Relaxed structures from a DFT study of Zr on Al's site in Al2O3 (R-3c)

They can include metastable forms, forms that only their symmetry keeps from distorting, and reference structures, such as a clean host or a free molecule. Many lattices were held, and may come from another functional. Learned potentials proposed many of the starting structures, and made any amorphous part.

A supercell with the defect (75 Al, 114 O and 1 Zr atoms, net moment 1 μB), relaxed in HSE06:
190
Lattice="4.7596 10.9917 -4.3321 7.1393 -9.6178 -4.3321 -11.8989 -1.374 -4.3321" pbc="T T T"
Al -0.002 0.004 -11.081
Al 0 -2.746 -10.593
Al -2.378 1.376 -10.596
Al 2.38 1.371 -10.59
O -0.919 -4.13 -9.764
O -3.101 -2.862 -9.764
O 1.65 -2.856 -9.75
O -0.726 -1.254 -9.764
O -3.311 0.002 -9.768
O 1.463 -0.001 -9.75
O 6.222 0.001 -9.755
O -0.714 1.278 -9.777
O -3.109 2.857 -9.751
O -0.928 4.119 -9.752
O -3.11 -5.384 -9.749
O 4.033 -1.258 -9.749
O 4.032 1.262 -9.748
O 1.653 2.846 -9.744
O -3.124 5.373 -9.746
Al -4.761 -5.5 -8.905
Al 0 -5.49 -8.907
Al -2.38 -1.362 -8.933
Al 2.385 -1.375 -8.905
Al 7.138 -1.376 -8.906
Al 4.758 2.746 -8.902
Al -4.761 2.751 -8.906
Al 0 2.752 -8.913
Al -2.414 6.861 -8.905
Al -4.759 -8.245 -8.423
Al -2.378 -4.128 -8.439
Al 2.387 -4.12 -8.427
Al -4.778 0.001 -8.448
Al 0.018 0.014 -8.442
Al 4.762 0.001 -8.422
Al 9.519 -0.001 -8.429
Al -2.385 4.135 -8.433
Al 2.376 4.1 -8.421
Al -4.766 8.251 -8.42
O -3.927 -1.433 -7.679
O -1.637 -0.013 -7.669
O -3.835 -9.619 -7.588
O -6.413 -8.357 -7.59
O -1.658 -8.353 -7.578
O -4.033 -6.767 -7.58
O 0.722 -6.754 -7.576
O -6.221 -5.506 -7.591
O -1.461 -5.495 -7.579
O 3.305 -5.488 -7.576
O -4.037 -4.253 -7.591
O 0.741 -4.244 -7.587
O 5.495 -4.231 -7.582
O -1.597 -2.654 -7.637
O -6.436 -2.644 -7.585
O 3.121 -2.635 -7.591
O 7.871 -2.635 -7.583
O 0.939 -1.371 -7.589
O 5.685 -1.374 -7.588
O 10.442 -1.373 -7.59
O -6.414 -0.108 -7.581
O 3.118 -0.111 -7.58
O 7.869 -0.112 -7.591
O -4.039 1.494 -7.589
O 0.739 1.49 -7.581
O 5.489 1.488 -7.588
O 10.247 1.486 -7.592
O 3.306 2.743 -7.578
O 8.062 2.746 -7.588
O -6.22 2.752 -7.578
O -1.446 2.779 -7.593
O -4.036 4.016 -7.588
O 0.732 4.005 -7.575
O 5.487 4.01 -7.576
O -6.412 5.61 -7.585
O -1.661 5.606 -7.572
O 3.108 5.592 -7.576
O -3.844 6.874 -7.582
O -6.413 8.134 -7.586
O -1.661 8.131 -7.576
O -4.03 9.732 -7.577
O 0.91 6.841 -7.532
Al 7.138 1.372 -6.751
Al -2.38 1.455 -6.771
Al -7.141 -6.874 -6.744
Al -2.387 -6.871 -6.734
Al 2.372 -6.854 -6.726
Al -4.807 -2.794 -6.75
Al 0.057 -2.765 -6.74
Al 4.766 -2.747 -6.741
Al 9.522 -2.746 -6.745
Al -7.14 1.38 -6.735
Al 2.389 1.37 -6.736
Al -4.763 5.5 -6.741
Al -0.01 5.48 -6.724
Al 4.759 5.492 -6.733
Al -2.384 9.618 -6.733
Al -4.767 -5.505 -6.253
Al -0.006 -5.501 -6.256
Al 4.764 -5.497 -6.256
Al -7.141 -1.368 -6.26
Al 2.392 -1.379 -6.255
Al 7.14 -1.372 -6.259
Al 0.014 2.747 -6.258
Al -9.523 2.751 -6.255
Al -4.764 2.76 -6.254
Al 4.762 2.75 -6.257
Al -2.379 6.874 -6.257
Al 7.134 6.867 -6.257
Al 2.383 -9.605 -6.242
Al 2.368 6.863 -6.245
Zr -2.429 -1.338 -6.112
O 4.034 -9.731 -5.424
O 1.646 -8.131 -5.403
O 6.41 -8.138 -5.426
O -0.923 -6.875 -5.412
O 3.839 -6.866 -5.412
O -3.114 -5.648 -5.406
O 1.649 -5.616 -5.411
O 6.415 -5.612 -5.416
O -5.568 -4.048 -5.427
O -0.726 -4.014 -5.416
O 4.047 -4.017 -5.414
O -3.439 -2.986 -5.367
O 1.524 -2.793 -5.428
O -8.069 -2.74 -5.41
O 6.221 -2.747 -5.418
O -10.245 -1.481 -5.404
O -5.481 -1.487 -5.421
O -0.49 -1.511 -5.362
O 4.037 -1.49 -5.418
O -7.869 0.115 -5.411
O 1.686 0.123 -5.41
O 6.39 0.118 -5.445
O -3.23 0.326 -5.36
O -10.441 1.372 -5.416
O -5.709 1.397 -5.405
O -0.928 1.369 -5.425
O 3.848 1.381 -5.412
O -7.879 2.644 -5.41
O 1.657 2.637 -5.41
O 6.41 2.64 -5.418
O -3.1 2.709 -5.43
O -5.49 4.241 -5.416
O -0.72 4.232 -5.411
O 4.031 4.233 -5.412
O -3.305 5.512 -5.415
O 1.461 5.489 -5.398
O 6.212 5.494 -5.415
O -0.734 6.755 -5.406
O 4.027 6.758 -5.418
O 1.649 8.359 -5.419
O 6.413 8.353 -5.409
O 3.835 9.616 -5.423
Al 4.76 -8.243 -4.577
Al 2.402 -4.141 -4.573
Al -9.521 0.001 -4.57
Al 0.052 0.025 -4.553
Al 4.759 -0.004 -4.578
Al 2.384 4.121 -4.567
Al -2.373 4.154 -4.574
Al 4.76 8.243 -4.575
Al -2.371 -4.181 -4.544
Al -4.834 0.029 -4.53
Al 2.376 -6.877 -4.087
Al -4.782 -2.802 -4.079
Al 0.04 -2.751 -4.076
Al 4.755 -2.757 -4.096
Al -7.162 1.394 -4.089
Al -2.4 1.422 -4.074
Al 2.4 1.381 -4.09
Al 0.01 5.497 -4.085
Al 4.759 5.497 -4.089
O 3.108 -5.391 -3.251
O -1.65 -2.866 -3.261
O -4.024 -1.268 -3.284
O -1.467 -0.007 -3.285
O 3.109 5.384 -3.25
O 0.928 -4.13 -3.243
O 3.114 -2.867 -3.241
O 0.754 -1.258 -3.21
O -6.231 0.009 -3.243
O 3.306 0.005 -3.245
O -4.049 1.281 -3.211
O 0.737 1.266 -3.25
O -1.646 2.87 -3.244
O 3.111 2.863 -3.245
O 0.925 4.12 -3.243
Al -2.38 -1.38 -2.412
Al 2.395 -1.375 -2.395
Al 0.005 2.749 -2.402
Al 0.01 -0.009 -1.919
